Relaxed structures: Ra2TlTaO6

In Ra2TlTaO6, one Tl atom in 4 was replaced by Zn or Sn. All runs used one cell of 40 atoms, in which the atoms and the lattice relaxed.

Ra2TlTaO6 (Fm-3m), relaxed in r2SCAN+D3(BJ)-ATM:
{"group": "Fm-3m", "cell": {"a": 8.499}, "sites": [["O", "24e", 0, 0, 0.2658], ["Ra", "8c", 0.25, 0.25, 0.25], ["Ta", "4b", 0, 0, 0.5], ["Tl", "4a", 0, 0, 0]]}

Ra2TlTaO6 (Fm-3m), relaxed in HSEsol:
{"group": "Fm-3m", "cell": {"a": 8.413}, "sites": [["O", "24e", 0, 0, 0.265], ["Ra", "8c", 0.25, 0.25, 0.25], ["Ta", "4b", 0, 0, 0.5], ["Tl", "4a", 0, 0, 0]]}

Zn substituting for Tl in Ra2TlTaO6 (Fm-3m), 1 in 4, spin-polarized, relaxed in r2SCAN:
{"group": "Pm-3m", "cell": {"a": 8.468}, "sites": [["O", "6e", 0, 0, 0.2615], ["O", "6f", 0.265, 0.5, 0.5], ["O", "12h", 0, 0.2341, 0.5], ["Ra", "8g", 0.2467, 0.2467, 0.2467], ["Ta", "1b", 0.5, 0.5, 0.5], ["Ta", "3d", 0, 0, 0.5], ["Tl", "3c", 0, 0.5, 0.5], ["Zn", "1a", 0, 0, 0]]}

Zn substituting for Tl in Ra2TlTaO6 (Fm-3m), 1 in 4, spin-polarized, relaxed in PBEsol:
{"group": "Pm-3m", "cell": {"a": 8.424}, "sites": [["O", "6e", 0, 0, 0.2607], ["O", "6f", 0.2645, 0.5, 0.5], ["O", "12h", 0, 0.2346, 0.5], ["Ra", "8g", 0.2463, 0.2463, 0.2463], ["Ta", "1b", 0.5, 0.5, 0.5], ["Ta", "3d", 0, 0, 0.5], ["Tl", "3c", 0, 0.5, 0.5], ["Zn", "1a", 0, 0, 0]]}

Zn substituting for Tl in Ra2TlTaO6 (Fm-3m), 1 in 4, spin-polarized, relaxed in r2SCAN+D3(BJ)-ATM:
{"group": "Pm-3m", "cell": {"a": 8.449}, "sites": [["O", "6e", 0, 0, 0.2611], ["O", "6f", 0.2647, 0.5, 0.5], ["O", "12h", 0, 0.2342, 0.5], ["Ra", "8g", 0.2466, 0.2466, 0.2466], ["Ta", "1b", 0.5, 0.5, 0.5], ["Ta", "3d", 0, 0, 0.5], ["Tl", "3c", 0, 0.5, 0.5], ["Zn", "1a", 0, 0, 0]]}

Sn substituting for Tl in Ra2TlTaO6 (Fm-3m), 1 in 4, relaxed in r2SCAN:
{"group": "Pm-3m", "cell": {"a": 8.52}, "sites": [["O", "6e", 0, 0, 0.2517], ["O", "6f", 0.2673, 0.5, 0.5], ["O", "12h", 0, 0.2294, 0.5], ["Ra", "8g", 0.2516, 0.2516, 0.2516], ["Sn", "1a", 0, 0, 0], ["Ta", "1b", 0.5, 0.5, 0.5], ["Ta", "3d", 0, 0, 0.5], ["Tl", "3c", 0, 0.5, 0.5]]}

Sn substituting for Tl in Ra2TlTaO6 (Fm-3m), 1 in 4, relaxed in PBEsol:
{"group": "Pm-3m", "cell": {"a": 8.475}, "sites": [["O", "6e", 0, 0, 0.2582], ["O", "6f", 0.2663, 0.5, 0.5], ["O", "12h", 0, 0.232, 0.5], ["Ra", "8g", 0.2511, 0.2511, 0.2511], ["Sn", "1a", 0, 0, 0], ["Ta", "1b", 0.5, 0.5, 0.5], ["Ta", "3d", 0, 0, 0.5], ["Tl", "3c", 0, 0.5, 0.5]]}

Sn substituting for Tl in Ra2TlTaO6 (Fm-3m), 1 in 4, relaxed in r2SCAN+D3(BJ)-ATM:
{"group": "Pm-3m", "cell": {"a": 8.502}, "sites": [["O", "6e", 0, 0, 0.2517], ["O", "6f", 0.2672, 0.5, 0.5], ["O", "12h", 0, 0.2296, 0.5], ["Ra", "8g", 0.2517, 0.2517, 0.2517], ["Sn", "1a", 0, 0, 0], ["Ta", "1b", 0.5, 0.5, 0.5], ["Ta", "3d", 0, 0, 0.5], ["Tl", "3c", 0, 0.5, 0.5]]}
